Relaxed structures from a DFT study of ZrCp(NMe2)3 adsorbed on hydroxylated hexagonal La2O3(0001), with 10.0 OH per nm²

They can include metastable forms and reference structures, such as a clean host or a free molecule. Learned potentials proposed many of the starting structures, and made any amorphous part.

A slab (C11H35La36N3O60Zr), relaxed in r2SCAN+rVV10 with the first 45 atoms held:
146
Lattice="11.7859 0 0 -5.893 10.2069 0 0 0 36" pbc="T T F"
O 1.963 1.134 5
O 5.891 1.134 5
O 9.82 1.134 5
O -0.001 4.536 5
O 3.927 4.536 5
O 7.856 4.536 5
O -1.966 7.938 5
O 1.963 7.938 5
O 5.891 7.938 5
La -0.001 2.267 5.603
La 3.928 2.267 5.603
La 7.856 2.267 5.603
La -1.965 5.67 5.603
La 1.963 5.67 5.603
La 5.892 5.67 5.603
La -3.93 9.072 5.603
La -0.001 9.072 5.603
La 3.928 9.072 5.603
O 3.926 0 7.106
O 7.855 0 7.106
O 11.784 0 7.106
O 1.962 3.402 7.106
O 5.891 3.402 7.106
O 9.82 3.402 7.106
O -0.002 6.805 7.106
O 3.926 6.805 7.106
O 7.855 6.805 7.106
La 1.96 1.131 8.585
La 5.888 1.131 8.585
La 9.817 1.131 8.585
La -0.005 4.533 8.585
La 3.924 4.533 8.585
La 7.853 4.533 8.585
La -1.969 7.936 8.585
La 1.96 7.936 8.585
La 5.888 7.936 8.585
O -0.004 2.265 9.241
O 3.924 2.265 9.241
O 7.853 2.265 9.241
O -1.968 5.668 9.241
O 1.96 5.668 9.241
O 5.889 5.668 9.241
O -3.933 9.07 9.241
O -0.004 9.07 9.241
O 3.924 9.07 9.241
O 5.883 1.045 11.008
O 1.893 1.165 11.028
O 5.884 7.937 10.959
O 9.884 1.172 11.054
O 3.981 4.569 11.099
O 7.784 4.569 11.079
O -1.913 7.879 11.137
O 1.935 7.908 11.134
O -0.006 4.564 11.247
La 3.91 2.212 11.67
La 7.85 2.219 11.681
La 2.046 5.643 11.746
La 5.887 5.784 11.733
La -3.969 9.086 11.741
La -0.001 9.075 11.671
La 3.987 9.101 11.75
La 0.006 2.249 11.789
La -2.066 5.624 11.759
O 5.855 2.77 13.219
O 5.989 9.898 13.211
O 2.485 3.201 13.298
O 9.182 3.252 13.339
O -4.045 7.186 13.31
O 4.061 7.206 13.279
O 3.628 0.166 13.382
O 8.105 0.25 13.427
H 5.889 3.651 13.677
O 0.026 8.712 14.033
O -1.689 5.831 14.14
O 1.721 5.833 14.132
O 5.887 5.17 14.246
O -0.053 2.389 14.328
La 1.961 1.311 14.695
La 5.884 7.804 14.728
La 5.907 0.807 14.767
La 9.702 1.405 14.806
La 3.689 4.609 14.815
La 8.074 4.654 14.869
La -2.035 8 14.894
La 2.079 7.989 14.933
La 0.008 4.652 15.195
O 4.138 9.337 15.61
O 4.173 2.301 15.653
O 7.521 2.356 15.768
O -4.198 9.424 15.902
O 3.878 6.559 16.236
O 7.91 6.668 16.307
O 0.041 6.91 16.268
O -1.865 3.634 16.392
O 1.875 3.55 16.394
O -1.261 9.708 16.474
H 3.996 2.299 16.598
H 3.98 9.304 16.591
H 7.569 2.107 16.723
H -4.124 8.91 16.712
O 1.488 9.716 16.83
H 0.574 9.4 16.973
H -2.015 10.065 16.951
H 0.103 7.36 17.124
H 3.919 6.729 17.179
H 9.563 3.554 17.278
H 7.966 6.568 17.262
H 11.437 0.514 17.386
H 1.962 3.553 17.35
H 9.985 1.413 17.865
H 5.616 2.727 17.89
H 5.623 8.229 17.904
H 5.471 0.974 18.051
C 10.663 0.605 18.167
N 4.044 9.567 18.339
H 7.609 3.835 18.441
C 5.908 1.865 18.513
N 7.353 1.756 18.587
C 4.945 8.511 18.73
H 0.635 6.178 18.787
H -1.407 7.75 18.787
H 2.217 6.908 19.009
H 4.397 7.613 19.029
N 0.627 8.283 19.004
Zr 2.036 9.914 19.004
H 11.17 0.938 19.089
C 7.878 2.994 19.108
H 8.968 2.966 19.191
C 1.168 6.983 19.32
H -1.119 9.406 19.318
C -0.752 8.38 19.413
H 5.441 2.014 19.503
H 5.589 8.79 19.58
H 7.481 3.255 20.104
H 1.121 6.746 20.399
H -0.913 8.063 20.46
H 4.698 10.009 21.055
C 8.724 0.969 21.214
H 9.083 1.982 21.157
C 3.626 10.026 21.175
H 3.105 7.867 21.344
C 2.787 8.898 21.315
C 7.374 0.563 21.401
H 6.521 1.218 21.502
C 1.466 9.368 21.492
H 0.596 8.755 21.664

A slab (C11H35La36N3O60Zr), relaxed in r2SCAN+rVV10 with the first 45 atoms held:
146
Lattice="11.7859 0 0 -5.893 10.2069 0 0 0 36" pbc="T T F"
O 1.963 1.134 5
O 5.891 1.134 5
O 9.82 1.134 5
O -0.001 4.536 5
O 3.927 4.536 5
O 7.856 4.536 5
O -1.966 7.938 5
O 1.963 7.938 5
O 5.891 7.938 5
La -0.001 2.267 5.603
La 3.928 2.267 5.603
La 7.856 2.267 5.603
La -1.965 5.67 5.603
La 1.963 5.67 5.603
La 5.892 5.67 5.603
La -3.93 9.072 5.603
La -0.001 9.072 5.603
La 3.928 9.072 5.603
O 3.926 0 7.106
O 7.855 0 7.106
O 11.784 0 7.106
O 1.962 3.402 7.106
O 5.891 3.402 7.106
O 9.82 3.402 7.106
O -0.002 6.805 7.106
O 3.926 6.805 7.106
O 7.855 6.805 7.106
La 1.96 1.131 8.585
La 5.888 1.131 8.585
La 9.817 1.131 8.585
La -0.005 4.533 8.585
La 3.924 4.533 8.585
La 7.853 4.533 8.585
La -1.969 7.936 8.585
La 1.96 7.936 8.585
La 5.888 7.936 8.585
O -0.004 2.265 9.241
O 3.924 2.265 9.241
O 7.853 2.265 9.241
O -1.968 5.668 9.241
O 1.96 5.668 9.241
O 5.889 5.668 9.241
O -3.933 9.07 9.241
O -0.004 9.07 9.241
O 3.924 9.07 9.241
O 1.885 1.149 11.036
O 5.872 1.057 11.008
O 9.894 1.182 11.048
O 5.884 7.938 10.961
O 3.967 4.567 11.123
O 7.774 4.568 11.081
O -1.896 7.872 11.112
O 1.949 7.922 11.136
O -0.001 4.549 11.236
La 3.89 2.211 11.679
La 7.849 2.217 11.697
La -2.06 5.623 11.739
La 2.03 5.65 11.737
La 5.887 5.783 11.734
La -3.943 9.053 11.725
La -0.001 9.088 11.669
La 3.994 9.12 11.745
La 0.003 2.254 11.809
O 5.806 2.768 13.231
O 2.396 3.153 13.304
O 9.201 3.273 13.325
O -4.019 7.095 13.289
O 4.074 7.314 13.314
O -5.667 9.866 13.251
O 3.638 0.091 13.383
O 8.143 0.292 13.418
H 5.887 3.643 13.691
O 0.07 8.715 14.009
O 1.764 5.819 14.107
O -1.589 5.869 14.091
O 5.846 5.193 14.232
O -0.116 2.325 14.431
La 1.87 1.155 14.634
La 5.91 7.8 14.747
La 5.873 0.796 14.825
La 3.676 4.549 14.813
La 8.092 4.778 14.779
La 9.57 1.471 14.921
La -1.956 8.003 14.903
La 2.131 8.007 14.891
La 0.044 4.614 15.155
O 4.002 2.179 15.711
O 7.361 2.567 15.718
O 4.36 9.463 15.748
O -4.065 9.343 15.908
O 3.937 6.607 16.196
O -1.942 3.76 16.337
O -3.828 6.69 16.328
O 0.146 6.882 16.272
O 1.681 9.911 16.41
H 3.623 2.384 16.575
O 1.971 3.817 16.561
H -4.019 8.696 16.624
H 3.922 9.357 16.601
O -1.115 9.613 16.596
H 7.435 2.607 16.682
H 5.522 3.906 16.962
H 0.949 9.747 17.021
H -1.875 10.06 16.981
H 0.008 7.403 17.069
H 8.088 6.329 17.219
H 3.907 6.639 17.156
H -2.065 3.625 17.292
H 1.971 4.195 17.445
H 10.478 1.366 17.803
H 5.712 1.613 17.887
H 6.164 5.275 17.873
C 5.705 4.289 17.976
H 8.727 1.298 18.112
H -2.009 7.388 18.318
H 4.726 4.407 18.469
H -1.287 5.797 18.526
C 9.698 1.51 18.57
N 6.568 3.373 18.702
H 0.035 3.133 18.758
C 5.936 2.075 18.858
H -4.351 7.731 18.899
C -1.937 6.532 19.005
N 9.762 2.852 19.116
H 9.883 0.744 19.339
N -3.25 5.967 19.273
H 6.587 1.383 19.399
H 4.983 2.15 19.407
C -0.684 3.143 19.592
C 7.606 6.997 19.701
Zr 8.182 3.996 19.823
H -1.451 6.899 19.924
H 6.633 6.567 19.956
H -0.634 4.135 20.052
H -0.342 2.407 20.336
H -3.813 7.548 20.58
H 6.08 2.427 21.685
H 8.626 1.605 21.924
C 6.938 3.057 21.867
C 8.275 2.624 21.997
C 6.915 4.464 22.015
H 6.035 5.09 21.968
C 9.081 3.766 22.226
C 8.24 4.901 22.24
H -1.635 3.766 22.367
H -3.231 5.923 22.39

A slab (C11H35La36N3O60Zr), relaxed in r2SCAN+rVV10 with the first 45 atoms held:
146
Lattice="11.7859 0 0 -5.893 10.2069 0 0 0 36" pbc="T T F"
O 1.963 1.134 5
O 5.891 1.134 5
O 9.82 1.134 5
O -0.001 4.536 5
O 3.927 4.536 5
O 7.856 4.536 5
O -1.966 7.938 5
O 1.963 7.938 5
O 5.891 7.938 5
La -0.001 2.267 5.603
La 3.928 2.267 5.603
La 7.856 2.267 5.603
La -1.965 5.67 5.603
La 1.963 5.67 5.603
La 5.892 5.67 5.603
La -3.93 9.072 5.603
La -0.001 9.072 5.603
La 3.928 9.072 5.603
O 3.926 0 7.106
O 7.855 0 7.106
O 11.784 0 7.106
O 1.962 3.402 7.106
O 5.891 3.402 7.106
O 9.82 3.402 7.106
O -0.002 6.805 7.106
O 3.926 6.805 7.106
O 7.855 6.805 7.106
La 1.96 1.131 8.585
La 5.888 1.131 8.585
La 9.817 1.131 8.585
La -0.005 4.533 8.585
La 3.924 4.533 8.585
La 7.853 4.533 8.585
La -1.969 7.936 8.585
La 1.96 7.936 8.585
La 5.888 7.936 8.585
O -0.004 2.265 9.241
O 3.924 2.265 9.241
O 7.853 2.265 9.241
O -1.968 5.668 9.241
O 1.96 5.668 9.241
O 5.889 5.668 9.241
O -3.933 9.07 9.241
O -0.004 9.07 9.241
O 3.924 9.07 9.241
O 5.872 7.931 10.947
O 5.927 1.05 10.998
O 1.903 1.19 11.039
O 9.882 1.16 11.028
O 3.994 4.566 11.052
O 7.816 4.579 11.125
O -0.001 4.573 11.22
O -1.961 7.902 11.165
O 1.861 7.851 11.172
La 3.963 2.214 11.676
La 7.893 2.226 11.688
La 5.881 5.775 11.726
La -4.022 9.121 11.704
La -0.031 9.088 11.697
La 3.925 9.073 11.686
La -0.005 2.275 11.761
La -2.028 5.628 11.804
La 2.058 5.594 11.794
O 5.992 2.722 13.237
O 3.946 7.081 13.229
O 5.649 9.856 13.216
O 2.714 3.289 13.318
O 9.388 3.261 13.296
O -4.09 7.303 13.284
O 3.616 0.148 13.351
O 8.113 0.065 13.361
H 5.869 3.59 13.691
O -0.078 8.608 14.077
O 0.194 2.398 14.216
O 5.911 5.196 14.208
O 1.526 5.792 14.282
O -1.756 5.887 14.267
La 10.005 1.212 14.632
La 5.803 7.816 14.727
La 2.099 8.009 14.698
La -2.274 8.122 14.738
La 2.239 1.452 14.84
La 8.049 4.567 14.835
La 6.048 0.759 14.885
La 3.688 4.737 14.873
La -0.136 4.449 15.335
O 7.869 2.232 15.629
O 4.531 2.52 15.705
O -4.448 9.527 15.666
O 4.114 9.332 15.813
O 7.701 6.798 16.219
O 1.999 3.488 16.251
O 3.888 6.64 16.269
O -1.637 9.907 16.351
O 1.426 9.546 16.481
H 8.057 2.151 16.604
H 4.372 2.419 16.65
H -4.201 9.339 16.578
H 3.533 9.428 16.582
O -1.191 2.57 16.762
H -0.912 6.656 16.939
O -2.448 4.784 16.957
H 0.859 6.894 16.989
H 9.717 2.266 17.102
H -2.827 5.671 17.06
H 7.354 6.847 17.116
H 3.87 7.133 17.093
H 0.754 9.286 17.12
H 1.985 3.572 17.207
H -1.676 10.039 17.302
C -0.015 6.519 17.559
H 0.732 1.992 17.764
N 0.156 5.14 17.943
H 6.837 3.52 17.972
H 6.439 1.799 18.112
H 2.26 5.417 18.138
N 8.484 2.271 18.387
H -0.12 7.22 18.409
C 7.082 2.604 18.521
H 7.996 0.236 18.704
H 0.383 0.546 18.709
Zr -1.597 3.841 18.703
C 1.387 5.068 18.718
C 0.657 1.615 18.78
H 9.718 0.632 18.86
H -2.718 6.908 19.021
C 8.707 0.996 19.058
H 1.569 4.049 19.068
H 1.651 1.649 19.262
N -0.321 2.363 19.544
H 6.762 2.742 19.57
H 7.313 4.962 19.592
H 1.352 5.699 19.622
C -2.557 6.078 19.696
C 8.311 5.05 19.987
H 8.593 1.065 20.155
C -1.377 5.828 20.422
H -0.485 6.434 20.418
H 11.326 0.688 20.816
C -0.354 1.783 20.874
C 8.926 4.157 20.897
C -1.562 4.649 21.167
H 8.476 3.265 21.308
H 0.577 1.977 21.432
H -1.189 2.148 21.466
H -0.829 4.207 21.822

A slab (C11H35La36N3O60Zr), relaxed in r2SCAN+rVV10 with the first 45 atoms held:
146
Lattice="11.7859 0 0 -5.893 10.2069 0 0 0 36" pbc="T T F"
O 1.963 1.134 5
O 5.891 1.134 5
O 9.82 1.134 5
O -0.001 4.536 5
O 3.927 4.536 5
O 7.856 4.536 5
O -1.966 7.938 5
O 1.963 7.938 5
O 5.891 7.938 5
La -0.001 2.267 5.603
La 3.928 2.267 5.603
La 7.856 2.267 5.603
La -1.965 5.67 5.603
La 1.963 5.67 5.603
La 5.892 5.67 5.603
La -3.93 9.072 5.603
La -0.001 9.072 5.603
La 3.928 9.072 5.603
O 3.926 0 7.106
O 7.855 0 7.106
O 11.784 0 7.106
O 1.962 3.402 7.106
O 5.891 3.402 7.106
O 9.82 3.402 7.106
O -0.002 6.805 7.106
O 3.926 6.805 7.106
O 7.855 6.805 7.106
La 1.96 1.131 8.585
La 5.888 1.131 8.585
La 9.817 1.131 8.585
La -0.005 4.533 8.585
La 3.924 4.533 8.585
La 7.853 4.533 8.585
La -1.969 7.936 8.585
La 1.96 7.936 8.585
La 5.888 7.936 8.585
O -0.004 2.265 9.241
O 3.924 2.265 9.241
O 7.853 2.265 9.241
O -1.968 5.668 9.241
O 1.96 5.668 9.241
O 5.889 5.668 9.241
O -3.933 9.07 9.241
O -0.004 9.07 9.241
O 3.924 9.07 9.241
O 5.891 1.048 11.005
O 1.899 1.178 11.029
O 9.879 1.169 11.042
O 5.886 7.931 10.956
O 4 4.565 11.088
O 7.796 4.567 11.095
O -1.933 7.894 11.149
O 1.907 7.891 11.132
O -0.011 4.556 11.255
La 3.92 2.214 11.683
La 7.862 2.213 11.682
La 2.051 5.63 11.733
La 5.89 5.784 11.729
La -4.001 9.114 11.744
La -0.007 9.081 11.671
La 3.97 9.092 11.74
La 0.006 2.232 11.808
La -2.055 5.628 11.754
O 5.91 2.74 13.236
O 5.813 9.913 13.161
O 2.542 3.247 13.309
O 9.252 3.213 13.337
O 4.03 7.141 13.276
O -4.045 7.289 13.326
O 3.616 0.208 13.41
O 8.11 0.182 13.421
H 5.904 3.623 13.688
O -0.029 8.724 14.042
O -1.732 5.822 14.147
O 1.659 5.872 14.102
O 5.937 5.175 14.229
O 0.056 2.375 14.352
La 9.816 1.333 14.736
La 5.863 7.801 14.743
La 5.921 0.797 14.816
La 2.115 1.397 14.838
La 3.705 4.707 14.777
La -2.119 8.01 14.844
La 8.094 4.581 14.894
La 2.042 8.004 14.879
La 0.004 4.641 15.166
O 4.055 9.302 15.642
O 4.337 2.49 15.655
O 7.637 2.249 15.772
O -4.492 9.489 15.837
O 7.894 6.656 16.242
O 3.833 6.57 16.268
O -0.005 6.965 16.266
O -1.82 3.631 16.405
O 1.905 3.606 16.378
O -1.727 9.95 16.363
H 4.171 2.299 16.583
H -3.979 9.349 16.64
H 3.908 9.268 16.62
H 7.656 2.037 16.733
O 1.314 9.736 16.895
H 0.672 9.028 17.074
H 7.886 6.716 17.202
H 3.869 6.828 17.191
H 0.086 7.182 17.203
H 9.635 3.499 17.296
H 2.133 3.675 17.308
H -1.458 9.72 17.256
H 11.392 0.437 17.425
H 9.931 1.368 17.811
H 5.7 2.865 17.898
H 5.436 1.125 18.021
H 5.561 8.227 17.991
C 10.598 0.577 18.176
H 7.745 3.821 18.429
N 3.966 9.55 18.39
C 5.92 1.975 18.51
N 7.35 1.766 18.616
H -1.5 7.851 18.727
C 4.863 8.495 18.801
H 0.437 6.141 18.926
N 0.565 8.254 19.016
Zr 1.974 9.92 19.044
H 11.078 0.953 19.096
C 7.944 2.982 19.122
H 2.062 6.782 19.132
H 4.31 7.594 19.084
H 9.027 2.885 19.232
H -1.117 9.497 19.27
C 1.016 6.941 19.417
C -0.822 8.444 19.367
H 5.438 2.133 19.492
H 5.483 8.775 19.668
H 7.538 3.289 20.101
H -1.048 8.155 20.409
H 0.933 6.767 20.506
H 4.597 10.023 21.123
C 3.523 10.023 21.234
C 8.606 0.955 21.284
H 8.952 1.974 21.251
C 2.697 8.882 21.342
C 7.258 0.53 21.444
H 3.027 7.854 21.355
H 6.395 1.173 21.544
C 1.367 9.333 21.509
H 0.503 8.706 21.663
